Relaxed structures from a DFT study of one Ne atom in hydrogenated amorphous silicon carbonitride (SiCN:H) with 21% H (modelled as Si46N32C26H28)

They can include metastable forms, forms that only their symmetry keeps from distorting, and reference structures, such as a clean host or a free molecule. Many lattices were held, and may come from another functional. Learned potentials proposed many of the starting structures, and made any amorphous part.

A cell of the film with one added Ne (26 C, 28 H, 32 N, 1 Ne and 46 Si atoms), relaxed in r2SCAN+rVV10:
133
Lattice="11.2932 -0.0652 0.0186 -0.0687 11.1147 0.2766 0.0202 0.2723 11.0325" pbc="T T T"
N 8.828 1.572 0.205
C 5.487 1.441 0.427
N 8.257 5.836 0.43
Si 1.47 2.769 0.493
N 2.675 10.994 0.536
Si 6.938 9.153 0.618
C 5.251 9.834 0.718
Si 9.902 2.866 0.803
C 4.558 4.495 0.838
Si 2.935 5.466 0.908
N 11.083 10.875 0.896
H 10.83 7.32 0.999
N 11.202 6.397 1.211
Si 4.33 8.246 1.155
H 9.196 8.955 1.281
C 8.534 9.838 1.316
C 6.006 7.35 1.397
N 0.106 2.335 1.508
Si 4.579 2.741 1.505
C 2.823 2.259 1.588
Si 5.733 0.118 1.764
Si 2.798 0.461 1.928
Si 5.643 5.396 1.923
H 10.594 4.283 2.136
Si 8.376 5.365 2.112
Si 0.021 0.686 2.164
C 9.585 3.933 2.289
N 6.994 4.388 2.303
H 2.494 2.752 2.513
N 7.061 0.357 2.675
N 3.524 8.338 2.711
C 2.26 5.76 2.822
Si 0.399 6.24 2.816
N 1.444 0.123 2.932
Si 8.442 10.713 3.027
N 8.046 6.843 3.091
C 4.207 11.123 3.13
C 5.074 2.756 3.34
Si 6.326 7.349 3.271
C 9.932 0.742 3.357
H 11.216 4.922 3.382
C 5.032 6.004 3.491
Si 6.854 3.264 3.631
Si 9.787 2.629 3.663
Si 3.473 6.891 3.665
H 1.791 3.204 3.948
Si 4.124 9.474 3.854
C 10.757 7.312 4.059
H 11.213 8.311 4.138
N 5.791 8.807 4.115
Si 4.619 1.162 4.27
N 8.21 2.56 4.311
Si 4.846 4.365 4.347
Si 2.203 4.569 4.313
Si 8.894 7.623 4.376
C 8.587 9.558 4.608
N 6.37 4.229 4.944
Si 1.79 11.046 4.914
N 2.855 9.658 5.081
Si 6.77 9.777 5.207
C 5.927 0.282 5.337
C 3.024 1.237 5.302
H 2.62 2.235 5.439
N 10.512 3.034 5.358
N 1.083 5.205 5.361
Si 9.711 10.984 5.354
H 6.745 0.981 5.523
N 3.576 4.473 5.451
N 3.448 7.153 5.461
Si 0.053 6.578 5.597
N 7.968 6.8 5.675
Si 8.858 2.649 5.908
H 0.278 0.972 6.002
Si 7.079 5.27 5.981
C 0.212 11.024 5.968
H 3.267 0.875 6.314
Si 2.6 8.439 6.277
N 8.923 0.894 6.398
Si 0.26 4.117 6.402
H 7.766 7.469 6.426
N 8.178 4.085 6.583
Si 3.901 5.854 6.56
C 0.869 7.889 6.579
H 6.757 9.139 6.558
H 5.404 11.211 6.601
H 0.103 8.641 6.788
H 0.382 10.486 6.908
N 5.693 5.757 7.016
Ne 5.56 2.488 7.058
C 10.681 5.539 7.104
Si 9.238 4.689 7.735
Si 0.807 6.572 7.873
N 1.17 3.619 7.952
H 6.863 7.828 8.022
Si 8.883 1.078 8.136
C 2.682 6.034 8.088
C 3.169 8.857 8.08
H 4.27 8.892 8.175
C 9.669 2.791 8.33
Si 6.615 6.416 8.323
H 2.829 9.881 8.297
H 4.503 3.352 8.404
H 6.509 0.882 8.59
N 8.21 5.69 8.689
N 7.357 1.207 9.048
Si 2.496 4.444 8.979
H 4.322 0.405 9.147
H 9.035 2.92 9.21
Si 11.285 3.049 9.159
N 4.151 3.82 9.236
H 10.468 10.62 9.197
Si 2.567 7.538 9.348
N 9.611 11.078 9.503
C 0.665 7.208 9.566
H 8.137 8.82 9.614
H 1.063 10.654 9.607
H -0.01 8.068 9.666
N 5.899 6.21 9.853
N 1.062 2.095 10.099
Si 5.409 4.559 10.232
Si 8.436 4.929 10.222
N 7.029 3.806 10.318
N 7.397 8.561 10.254
C 10.295 4.348 10.407
Si 1.213 0.417 10.521
H 4.345 7.002 10.546
Si 4.411 0.36 10.632
Si 7.171 2.101 10.562
C 1.78 4.758 10.826
Si 0.237 5.817 10.766
Si 6.962 7.075 10.94
Si 9.561 0.219 10.976
C 3.415 7.384 11.019

A cell of the film with one added Ne (26 C, 28 H, 32 N, 1 Ne and 46 Si atoms), relaxed in r2SCAN+rVV10:
133
Lattice="11.2932 -0.0652 0.0186 -0.0687 11.1147 0.2766 0.0202 0.2723 11.0325" pbc="T T T"
N 8.822 1.573 0.197
C 5.493 1.442 0.427
N 8.259 5.83 0.433
Si 1.476 2.771 0.489
N 2.68 11.006 0.532
Si 6.945 9.154 0.621
C 5.258 9.835 0.721
Si 9.901 2.865 0.798
C 4.565 4.494 0.832
Si 2.942 5.465 0.904
N 11.078 10.907 0.886
H 10.665 7.186 1.028
N 11.152 6.315 1.223
Si 4.345 8.245 1.159
H 9.208 8.962 1.279
C 8.541 9.841 1.317
C 6.014 7.348 1.402
Ne 1.178 8.714 1.413
N 0.111 2.346 1.504
Si 4.583 2.741 1.502
C 2.827 2.263 1.587
Si 5.738 0.119 1.768
Si 2.803 0.467 1.928
Si 5.646 5.395 1.927
H 10.585 4.272 2.14
Si 8.378 5.358 2.116
Si 0.024 0.698 2.161
C 9.579 3.921 2.289
N 6.993 4.388 2.317
H 2.499 2.76 2.51
N 7.063 0.35 2.686
N 3.554 8.335 2.719
C 2.26 5.763 2.817
Si 0.389 6.2 2.82
N 1.445 0.127 2.927
Si 8.448 10.711 3.029
N 8.05 6.843 3.09
C 4.211 11.126 3.134
C 5.072 2.757 3.337
Si 6.33 7.351 3.281
C 9.936 0.744 3.356
H 11.237 4.875 3.402
C 5.037 5.999 3.499
Si 6.851 3.258 3.641
Si 9.783 2.627 3.664
Si 3.478 6.89 3.668
H 1.787 3.209 3.943
Si 4.135 9.476 3.861
C 10.753 7.289 4.054
H 11.216 8.286 4.112
N 5.8 8.814 4.132
Si 4.616 1.171 4.275
N 8.21 2.558 4.317
Si 2.202 4.572 4.312
Si 4.843 4.358 4.351
Si 8.892 7.617 4.379
C 8.595 9.558 4.61
Si 1.791 11.047 4.91
N 6.355 4.199 4.97
N 2.857 9.659 5.08
Si 6.779 9.798 5.216
C 3.017 1.243 5.298
C 5.919 0.306 5.359
H 2.606 2.239 5.428
N 10.514 3.036 5.356
N 1.088 5.21 5.366
Si 9.716 10.983 5.353
N 3.572 4.475 5.453
N 3.448 7.155 5.462
H 6.725 1.016 5.563
Si 0.055 6.578 5.6
N 7.954 6.795 5.671
Si 8.862 2.648 5.913
H 0.282 0.973 6
Si 7.071 5.26 5.987
C 0.216 11.025 5.967
H 3.257 0.889 6.314
Si 2.599 8.441 6.277
N 8.926 0.889 6.393
Si 0.263 4.118 6.4
H 7.73 7.472 6.408
N 8.18 4.087 6.584
Si 3.899 5.856 6.56
C 0.867 7.892 6.582
H 6.772 9.164 6.569
H 5.382 11.221 6.615
H 0.101 8.643 6.792
H 0.387 10.487 6.906
N 5.69 5.761 7.02
C 10.685 5.54 7.106
Si 9.241 4.692 7.734
N 1.175 3.617 7.944
Si 0.808 6.574 7.878
H 6.866 7.834 8.021
Si 8.877 1.079 8.128
C 2.684 6.035 8.088
C 3.167 8.857 8.082
H 4.268 8.894 8.178
C 9.675 2.788 8.317
Si 6.619 6.422 8.323
H 2.826 9.88 8.3
H 4.547 3.381 8.355
H 6.488 0.985 8.532
N 8.213 5.694 8.689
N 7.345 1.226 9.026
Si 2.508 4.436 8.967
H 4.329 0.402 9.147
Si 11.288 3.047 9.149
H 9.04 2.917 9.197
N 4.175 3.815 9.205
H 10.448 10.613 9.193
Si 2.571 7.536 9.351
N 9.597 11.079 9.501
C 0.668 7.203 9.578
H 8.136 8.822 9.61
H 1.061 10.656 9.61
H -0.005 8.063 9.684
N 5.904 6.214 9.853
N 1.073 2.104 10.09
Si 5.416 4.561 10.223
Si 8.439 4.928 10.219
N 7.032 3.81 10.315
N 7.406 8.558 10.259
C 10.296 4.337 10.395
Si 1.216 0.429 10.516
H 4.353 7.003 10.546
Si 4.418 0.361 10.631
Si 7.17 2.106 10.553
C 1.791 4.754 10.818
Si 0.237 5.795 10.761
Si 6.968 7.073 10.943
Si 9.559 0.226 10.973
C 3.424 7.386 11.021

A cell of the film with one added Ne (26 C, 28 H, 32 N, 1 Ne and 46 Si atoms), relaxed in r2SCAN+rVV10:
133
Lattice="11.2932 -0.0652 0.0186 -0.0687 11.1147 0.2766 0.0202 0.2723 11.0325" pbc="T T T"
N 8.824 1.569 0.208
C 5.49 1.442 0.433
N 8.262 5.826 0.441
Si 1.473 2.763 0.49
N 2.671 10.99 0.545
Si 6.941 9.146 0.63
C 5.252 9.832 0.713
Si 9.904 2.864 0.804
C 4.561 4.493 0.835
Si 2.938 5.463 0.905
N 11.08 10.873 0.898
H 10.827 7.307 0.993
N 11.215 6.39 1.205
Si 4.329 8.245 1.153
H 9.197 8.958 1.292
C 8.534 9.84 1.326
C 6.004 7.347 1.4
N 0.107 2.332 1.505
Si 4.578 2.74 1.506
C 2.823 2.258 1.588
Si 5.733 0.117 1.768
Si 2.796 0.461 1.933
Si 5.643 5.392 1.93
H 10.592 4.282 2.135
Si 8.375 5.359 2.121
Si 0.02 0.685 2.167
C 9.586 3.929 2.291
N 6.992 4.388 2.322
H 2.493 2.755 2.51
N 7.058 0.351 2.687
N 3.523 8.335 2.711
C 2.264 5.756 2.82
Si 0.403 6.235 2.812
N 1.441 0.124 2.937
Si 8.444 10.714 3.032
N 8.046 6.846 3.088
C 4.206 11.123 3.134
C 5.068 2.757 3.34
Si 6.325 7.35 3.275
C 9.932 0.743 3.36
H 11.225 4.913 3.376
C 5.036 6 3.501
Si 6.847 3.257 3.642
Si 9.788 2.628 3.665
Si 3.474 6.888 3.665
H 1.792 3.202 3.946
Si 4.119 9.473 3.853
C 10.753 7.304 4.054
H 11.211 8.302 4.134
N 5.788 8.815 4.109
Si 4.612 1.168 4.274
N 8.211 2.561 4.312
Si 2.202 4.567 4.311
Si 4.841 4.358 4.355
Si 8.891 7.62 4.375
C 8.589 9.559 4.608
Si 1.786 11.046 4.918
N 6.354 4.197 4.973
N 2.85 9.657 5.081
Si 6.768 9.792 5.197
C 3.017 1.24 5.304
C 5.918 0.301 5.351
H 2.608 2.236 5.438
N 10.513 3.031 5.357
N 1.079 5.202 5.357
Si 9.71 10.984 5.358
N 3.57 4.473 5.456
N 3.443 7.153 5.459
H 6.726 1.009 5.555
Si 0.046 6.571 5.593
N 7.96 6.79 5.67
Si 8.858 2.648 5.909
H 0.277 0.968 6.013
Si 7.073 5.259 5.988
C 0.21 11.021 5.974
H 3.26 0.882 6.318
Si 2.587 8.434 6.273
N 8.92 0.894 6.401
Si 0.262 4.112 6.4
H 7.731 7.469 6.404
H 6.758 9.115 6.521
N 8.178 4.081 6.589
Si 3.899 5.856 6.56
C 0.858 7.883 6.572
H 5.376 11.225 6.603
H 0.092 8.633 6.788
H 0.379 10.478 6.911
N 5.694 5.763 7.022
C 10.682 5.532 7.102
Si 9.242 4.683 7.738
N 1.18 3.614 7.947
Si 0.806 6.566 7.868
H 6.892 7.824 8.024
Si 8.877 1.092 8.136
C 2.683 6.031 8.085
C 3.161 8.835 8.074
H 4.259 8.794 8.147
C 9.684 2.794 8.326
H 4.554 3.4 8.349
Si 6.626 6.418 8.327
H 2.892 9.878 8.3
H 6.487 1.133 8.5
Ne 5.985 10.048 8.525
N 8.217 5.685 8.695
N 7.348 1.263 9.027
Si 2.511 4.435 8.967
Si 0.003 3.111 9.137
H 4.282 0.44 9.16
H 9.054 2.919 9.21
N 4.181 3.818 9.205
H 10.425 10.602 9.194
Si 2.559 7.532 9.348
N 9.587 11.086 9.51
C 0.662 7.199 9.562
H 8.167 8.809 9.638
H 1.058 10.644 9.612
H -0.014 8.057 9.666
N 5.907 6.216 9.856
N 1.067 2.088 10.097
Si 5.417 4.564 10.229
Si 8.444 4.926 10.228
N 7.033 3.815 10.332
N 7.435 8.545 10.284
C 10.302 4.342 10.409
Si 1.212 0.41 10.524
H 4.344 7.003 10.542
Si 4.406 0.365 10.637
Si 7.172 2.113 10.565
C 1.791 4.749 10.817
Si 0.244 5.808 10.762
Si 9.557 0.219 10.983
Si 6.971 7.068 10.952
C 3.414 7.382 11.016

A cell of the film with one added Ne (26 C, 28 H, 32 N, 1 Ne and 46 Si atoms), relaxed in r2SCAN+rVV10:
133
Lattice="11.2932 -0.0652 0.0186 -0.0687 11.1147 0.2766 0.0202 0.2723 11.0325" pbc="T T T"
N 8.812 1.554 0.204
C 5.481 1.417 0.424
N 8.246 5.818 0.434
Si 1.453 2.748 0.498
N 2.666 10.974 0.519
Si 6.931 9.13 0.624
C 5.247 9.806 0.73
Si 9.888 2.847 0.807
C 4.551 4.472 0.832
Si 2.927 5.444 0.908
N 11.063 10.855 0.906
H 10.831 7.303 0.996
N 11.199 6.379 1.211
Si 4.324 8.221 1.16
H 9.188 8.939 1.287
C 8.522 9.819 1.323
C 5.995 7.322 1.402
N 0.091 2.318 1.52
Si 4.568 2.718 1.496
C 2.812 2.235 1.584
Si 5.728 0.094 1.762
Si 2.789 0.436 1.917
Si 5.634 5.375 1.927
H 10.584 4.267 2.132
Si 8.368 5.351 2.116
Si 0.007 0.666 2.168
C 9.576 3.918 2.291
N 6.987 4.375 2.317
H 2.487 2.723 2.513
N 7.05 0.336 2.684
N 3.517 8.313 2.714
C 2.251 5.737 2.824
Si 0.39 6.224 2.818
N 1.433 0.091 2.917
Si 8.433 10.695 3.034
N 8.039 6.832 3.09
C 4.2 11.098 3.118
C 5.065 2.74 3.324
Si 6.318 7.33 3.279
C 9.922 0.725 3.363
H 11.203 4.907 3.385
C 5.026 5.979 3.5
Si 6.842 3.243 3.635
Si 9.782 2.615 3.664
Si 3.465 6.866 3.669
Si 4.116 9.453 3.852
H 1.774 3.181 3.952
C 10.746 7.297 4.061
H 11.2 8.297 4.138
N 5.782 8.793 4.122
Si 4.613 1.151 4.244
N 8.205 2.547 4.311
Si 4.829 4.335 4.35
Si 2.187 4.546 4.314
Si 8.88 7.605 4.38
C 8.577 9.543 4.616
Si 1.782 11.026 4.897
N 6.341 4.175 4.97
N 2.846 9.638 5.077
Si 6.758 9.777 5.212
C 5.914 0.295 5.34
C 3.024 1.213 5.258
N 10.504 3.019 5.361
N 1.07 5.19 5.363
Si 9.703 10.968 5.358
H 6.728 1.001 5.522
H 2.633 2.203 5.474
N 3.559 4.45 5.454
N 3.438 7.132 5.462
Si 0.044 6.565 5.598
N 7.938 6.778 5.669
Si 8.85 2.633 5.91
H 0.274 0.96 5.991
Si 7.057 5.241 5.984
C 0.209 11.01 5.962
H 3.325 0.788 6.219
Si 2.592 8.421 6.277
N 8.916 0.878 6.399
Si 0.246 4.104 6.406
H 7.711 7.453 6.407
N 8.169 4.071 6.582
Si 3.888 5.833 6.561
C 0.862 7.874 6.581
H 6.738 9.142 6.565
H 5.387 11.232 6.605
H 0.097 8.627 6.793
H 0.384 10.475 6.903
N 5.678 5.739 7.02
C 10.669 5.529 7.104
Si 9.227 4.678 7.734
Si 0.799 6.555 7.874
Ne 2.46 1.128 8.034
N 1.15 3.615 7.962
H 6.851 7.814 8.02
Si 8.866 1.068 8.134
C 2.674 6.015 8.088
C 3.164 8.834 8.081
H 4.265 8.867 8.177
C 9.657 2.78 8.329
Si 6.606 6.402 8.323
H 2.825 9.856 8.302
H 4.531 3.375 8.35
H 6.477 0.957 8.542
N 8.199 5.675 8.692
N 7.334 1.211 9.029
Si 2.491 4.423 8.975
H 4.385 0.331 9.152
H 9.015 2.912 9.203
Si 11.265 3.039 9.168
N 4.159 3.794 9.207
H 10.431 10.593 9.198
Si 2.561 7.517 9.348
N 9.585 11.067 9.508
C 0.659 7.188 9.567
H 8.128 8.799 9.617
H 1.011 10.61 9.635
H -0.016 8.048 9.668
N 5.889 6.194 9.852
N 1.025 2.075 10.113
Si 5.402 4.541 10.224
Si 8.427 4.913 10.225
N 7.02 3.792 10.321
N 7.389 8.539 10.259
C 10.284 4.332 10.412
Si 1.187 0.393 10.53
H 4.337 6.981 10.547
Si 4.415 0.326 10.632
Si 7.158 2.087 10.556
C 1.775 4.734 10.824
Si 0.231 5.797 10.767
Si 6.952 7.054 10.943
C 3.407 7.363 11.02
Si 9.475 11.317 11.258

A cell of the film with one added Ne (26 C, 28 H, 32 N, 1 Ne and 46 Si atoms), relaxed in r2SCAN+rVV10:
133
Lattice="11.2932 -0.0652 0.0186 -0.0687 11.1147 0.2766 0.0202 0.2723 11.0325" pbc="T T T"
N 8.846 1.58 0.208
C 5.512 1.446 0.431
N 8.279 5.842 0.437
Si 1.494 2.772 0.493
N 2.697 10.997 0.541
Si 6.958 9.159 0.631
C 5.273 9.839 0.73
Si 9.925 2.873 0.806
C 4.586 4.498 0.838
Si 2.962 5.47 0.909
N 11.105 10.881 0.901
H 10.875 7.332 0.994
N 11.236 6.405 1.21
Si 4.354 8.25 1.163
H 9.217 8.965 1.29
C 8.555 9.848 1.324
C 6.028 7.354 1.407
N 0.129 2.34 1.509
Si 4.601 2.744 1.505
C 2.845 2.263 1.589
Si 5.755 0.126 1.773
Si 2.82 0.466 1.934
Si 5.669 5.4 1.932
H 10.619 4.292 2.135
Si 8.401 5.372 2.119
Si 0.044 0.692 2.169
C 9.612 3.941 2.291
N 7.02 4.397 2.324
H 2.517 2.76 2.512
N 7.08 0.361 2.692
N 3.551 8.341 2.72
C 2.287 5.766 2.825
Si 0.425 6.25 2.818
N 1.466 0.127 2.937
Si 8.464 10.72 3.035
N 8.074 6.857 3.088
C 4.229 11.132 3.139
C 5.092 2.762 3.338
Si 6.352 7.357 3.283
C 9.956 0.75 3.362
H 11.241 4.931 3.382
C 5.063 6.004 3.505
Si 6.872 3.263 3.642
Si 9.814 2.639 3.665
Si 3.503 6.893 3.672
H 1.807 3.212 3.944
Si 4.149 9.481 3.86
C 10.778 7.321 4.065
H 11.231 8.321 4.143
N 5.815 8.821 4.126
Si 4.634 1.177 4.279
N 8.237 2.57 4.313
Si 2.223 4.575 4.313
Si 4.863 4.361 4.356
Si 8.912 7.629 4.381
C 8.608 9.569 4.616
Si 1.812 11.05 4.92
N 6.373 4.194 4.978
N 2.882 9.665 5.088
Si 6.791 9.805 5.214
C 3.036 1.249 5.305
C 5.938 0.313 5.363
H 2.623 2.244 5.434
N 10.538 3.042 5.36
N 1.104 5.213 5.36
Si 9.734 10.993 5.359
N 3.591 4.477 5.456
N 3.482 7.158 5.465
H 6.745 1.022 5.566
Si 0.082 6.588 5.599
N 7.961 6.801 5.668
Si 8.884 2.658 5.91
H 0.303 0.978 6.006
Si 7.09 5.262 5.988
C 0.234 11.029 5.975
H 3.279 0.897 6.321
Si 2.636 8.443 6.282
N 8.947 0.903 6.402
Si 0.284 4.126 6.404
H 7.696 7.487 6.383
N 8.208 4.096 6.584
Si 3.925 5.857 6.564
C 0.909 7.894 6.578
H 6.774 9.162 6.564
H 5.402 11.229 6.62
H 0.159 8.66 6.775
H 0.402 10.494 6.917
N 5.712 5.758 7.026
C 10.708 5.552 7.107
Si 9.264 4.702 7.738
Ne 9.35 8.655 7.758
Si 0.837 6.581 7.875
N 1.197 3.625 7.951
H 6.871 7.838 8.026
Si 8.901 1.096 8.138
C 2.711 6.038 8.09
C 3.202 8.861 8.086
H 4.303 8.897 8.184
C 9.697 2.805 8.331
Si 6.638 6.425 8.328
H 2.86 9.885 8.301
H 4.571 3.388 8.36
H 6.512 0.998 8.538
N 8.234 5.699 8.693
N 7.368 1.236 9.034
Si 2.532 4.442 8.972
Si 0.019 3.122 9.14
H 4.345 0.403 9.153
H 9.066 2.93 9.214
N 4.199 3.819 9.211
H 10.472 10.629 9.202
Si 2.598 7.542 9.351
N 9.625 11.1 9.513
C 0.696 7.214 9.569
H 8.156 8.833 9.631
H 1.081 10.655 9.612
H 0.025 8.076 9.675
N 5.924 6.217 9.858
N 1.087 2.098 10.098
Si 5.438 4.565 10.23
Si 8.462 4.938 10.226
N 7.056 3.817 10.325
N 7.415 8.568 10.265
C 10.323 4.356 10.411
Si 1.235 0.42 10.525
Si 4.436 0.362 10.637
Si 7.193 2.112 10.562
H 4.373 7.009 10.553
C 1.813 4.759 10.823
Si 0.269 5.821 10.767
Si 6.984 7.081 10.948
Si 9.582 0.229 10.984
C 3.442 7.389 11.024

A cell of the film with one added Ne (26 C, 28 H, 32 N, 1 Ne and 46 Si atoms), relaxed in r2SCAN+rVV10:
133
Lattice="11.2786 -0.0256 -0.1867 -0.0251 11.1966 0.0234 -0.1869 0.023 10.8884" pbc="T T T"
N 6.583 1.048 0.198
Si 1.898 2.659 0.221
H 0.136 6.119 0.201
Si 4.715 0.861 0.315
Si 3.65 5.735 0.265
Si 7.071 5.442 0.479
H 2.429 8.003 0.501
C 0.847 1.125 0.616
Si 0.45 4.715 0.579
C 3.463 7.679 0.696
H 1.539 0.31 0.9
Si 9.1 2.972 0.913
N 7.674 3.907 1.003
H 5.187 4.144 1.049
C 2.301 4.43 1.015
Si 6.962 8.328 1.029
N 7.682 9.937 1.006
C 5.26 5.251 1.117
N 10.446 4.02 1.391
N 7.798 6.829 1.407
H 10.536 10.366 1.371
Si 10.735 0.626 1.602
H 4.543 0.963 1.771
H 7.133 3.633 1.821
Si 7.509 0.216 1.859
C 8.964 1.382 1.948
Ne 0.656 8.107 2.085
N 5.77 8.517 2.249
H 2.57 1.288 2.354
Si 4.065 8.218 2.404
Si 2.636 3.932 2.784
Si 10.502 4.508 3.049
Si 5.191 5.476 2.989
C 2.727 2.077 3.081
Si 8.135 6.412 3.095
H 9.452 8.991 3.288
N 9.868 6.096 3.385
N 3.388 9.579 3.381
C -0.039 1.037 3.497
N 6.95 5.129 3.474
N 4.172 6.886 3.467
H 3.658 1.884 3.608
Si 9.576 1.782 3.697
C 1.003 4.168 3.741
N 4.082 4.349 3.684
C 6.74 10.802 3.667
Si 6.563 8.855 3.766
N 9.33 3.502 3.886
Si 1.177 2.272 4.058
C 10.042 9 4.216
Si 4.752 10.43 4.296
H 7.078 2.736 4.465
C 7.62 7.522 4.476
Si 10.76 10.739 4.52
Si 7.78 4.021 4.582
Si 10.595 7.204 4.565
Si 2.542 9.624 5.019
H 5.524 2.954 5.12
Si 4.314 7.414 5.113
C 5.387 8.915 5.121
C 9.408 0.711 5.206
N 0.906 6.849 5.168
Si 1.19 5.145 5.284
Si 7.692 0.031 5.356
H 5.909 1.221 5.357
H 10.547 3.762 5.43
Si 4.202 4.638 5.413
C 3.631 11.161 5.534
Si 8.806 8.419 5.58
N 5.174 6.022 5.697
C 0.959 10.409 5.678
N 1.337 2.119 5.763
H 4.099 2.434 5.898
C 4.944 3.133 6.032
Si 6.827 6.395 5.961
Si 2.044 0.627 6.103
N 6.594 1.098 6.101
C 11.108 4.417 6.114
N 2.712 5.013 6.118
C 2.961 8.152 6.123
N 9.782 7.06 6.178
C 7.862 4.88 6.321
C 7.91 9.756 6.52
Si 6.235 9.025 6.705
Si 9.683 5.374 6.804
Si 1.434 7.436 6.798
H 3.564 8.575 6.94
Si 9.778 1.014 7.03
Si 0.708 3.028 7.081
Si 5.904 2.179 7.274
N 6.687 7.471 7.332
Si 3.989 11.001 7.333
H 8.449 1.269 7.554
Si 0.623 10.241 7.556
N 5.092 9.77 7.7
N 10.758 2.19 7.776
N 0.657 8.578 7.834
N 10.262 10.714 7.806
C 2.179 0.171 7.936
Si 2.63 4.979 7.893
N 1.392 6.156 7.971
C 4.644 1.282 8.181
C 2.146 3.259 8.192
Si 8.678 10.025 8.207
Si 7.734 4.393 8.256
H -0.16 8.207 8.319
N 9.461 4.588 8.42
N 6.991 2.797 8.488
H 5.377 9.838 8.663
Si 2.971 1.708 8.752
H 4.355 6.371 8.928
H 1.143 6.521 8.886
H 5.143 0.787 9.012
Si 7.215 7.481 8.982
N 8.72 8.444 8.966
Si 10.21 3.168 9.102
H 1.605 3.556 9.1
H 3.463 8.604 9.126
H 5.993 5.69 9.242
N 7.631 11.083 9.233
H 4.548 4.642 9.322
C 3.82 5.466 9.256
C 7.065 5.678 9.482
Si 7.541 1.594 9.694
H 9.175 8.468 9.883
N 9.043 2.392 10.163
N 0.33 3.563 10.229
C 6.138 8.416 10.18
Si 4.289 8.752 10.342
H 0.362 0.896 10.467
N 3.186 1.857 10.499
Si 6.535 10.37 10.462
N 4.7 10.453 10.664

A cell of the film with one added Ne (26 C, 28 H, 32 N, 1 Ne and 46 Si atoms), relaxed in r2SCAN+rVV10:
133
Lattice="11.2786 -0.0256 -0.1867 -0.0251 11.1966 0.0234 -0.1869 0.023 10.8884" pbc="T T T"
N 6.575 1.048 0.192
Si 1.891 2.658 0.215
H 0.128 6.115 0.189
Si 4.707 0.86 0.309
Si 3.642 5.735 0.26
Si 7.064 5.442 0.474
H 2.418 8.002 0.499
C 0.839 1.125 0.611
Si 0.442 4.713 0.573
C 3.453 7.678 0.692
H 1.53 0.31 0.897
Si 9.092 2.972 0.907
N 7.666 3.907 0.997
H 5.179 4.145 1.043
C 2.293 4.429 1.009
Si 6.954 8.328 1.024
N 7.674 9.937 1
C 5.252 5.252 1.111
N 10.438 4.02 1.385
N 7.791 6.829 1.402
H 10.523 10.368 1.363
Si 10.726 0.627 1.596
H 4.535 0.964 1.765
H 7.123 3.63 1.812
Si 7.502 0.216 1.853
C 8.956 1.382 1.943
Ne 0.534 8.094 1.976
N 5.763 8.515 2.243
H 2.564 1.287 2.349
Si 4.057 8.217 2.399
Si 2.629 3.931 2.778
Si 10.495 4.507 3.043
Si 5.183 5.475 2.983
C 2.719 2.076 3.076
Si 8.128 6.412 3.089
H 9.445 8.99 3.281
N 9.86 6.095 3.38
N 3.381 9.578 3.376
C -0.047 1.036 3.491
N 6.943 5.129 3.468
N 4.164 6.885 3.461
H 3.65 1.883 3.603
Si 9.568 1.782 3.692
C 0.996 4.167 3.735
N 4.075 4.348 3.678
C 6.733 10.801 3.661
Si 6.555 8.855 3.76
N 9.322 3.501 3.881
Si 1.17 2.271 4.052
C 10.035 8.999 4.21
Si 4.745 10.429 4.29
H 7.07 2.736 4.46
C 7.613 7.522 4.471
Si 10.753 10.738 4.514
Si 7.772 4.02 4.577
Si 10.589 7.204 4.558
Si 2.535 9.623 5.014
H 5.51 2.948 5.113
Si 4.306 7.414 5.107
C 5.38 8.914 5.115
C 9.401 0.71 5.201
N 0.899 6.848 5.162
Si 1.183 5.144 5.278
Si 7.685 0.03 5.351
H 5.901 1.219 5.352
H 10.539 3.762 5.424
Si 4.195 4.637 5.407
C 3.624 11.16 5.528
Si 8.799 8.419 5.574
N 5.167 6.021 5.69
C 0.952 10.408 5.672
N 1.33 2.118 5.757
H 4.087 2.436 5.898
C 4.935 3.131 6.026
Si 6.82 6.395 5.955
Si 2.036 0.626 6.098
N 6.586 1.097 6.096
C 11.1 4.416 6.108
N 2.705 5.012 6.111
C 2.954 8.151 6.117
N 9.775 7.059 6.172
C 7.855 4.88 6.316
C 7.903 9.755 6.514
Si 6.227 9.024 6.699
Si 9.676 5.373 6.798
Si 1.426 7.436 6.792
H 3.556 8.574 6.934
Si 9.771 1.013 7.024
Si 0.7 3.027 7.075
Si 5.896 2.179 7.268
N 6.679 7.47 7.326
Si 3.981 11 7.327
H 8.442 1.268 7.549
Si 0.616 10.24 7.55
N 5.084 9.769 7.694
N 10.751 2.188 7.77
N 0.649 8.577 7.828
N 10.254 10.713 7.801
C 2.171 0.17 7.93
Si 2.623 4.978 7.887
N 1.385 6.155 7.965
H 11.112 8.18 8.127
C 4.637 1.281 8.176
C 2.139 3.258 8.186
Si 7.727 4.392 8.25
Si 8.67 10.024 8.201
N 9.453 4.586 8.414
N 6.984 2.796 8.482
Si 2.964 1.707 8.747
H 5.37 9.837 8.658
H 4.347 6.371 8.923
H 1.135 6.519 8.88
H 5.136 0.786 9.007
Si 7.207 7.481 8.976
N 8.711 8.443 8.961
Si 10.203 3.166 9.096
H 1.598 3.555 9.094
H 3.455 8.604 9.121
H 5.985 5.689 9.236
N 7.623 11.082 9.227
H 4.54 4.642 9.317
C 3.811 5.466 9.251
C 7.057 5.678 9.476
Si 7.533 1.593 9.688
H 9.166 8.467 9.879
N 9.036 2.391 10.158
N 0.323 3.56 10.222
C 6.129 8.415 10.175
Si 4.28 8.752 10.338
H 0.356 0.895 10.463
N 3.179 1.856 10.493
Si 6.527 10.369 10.457
N 4.692 10.453 10.658
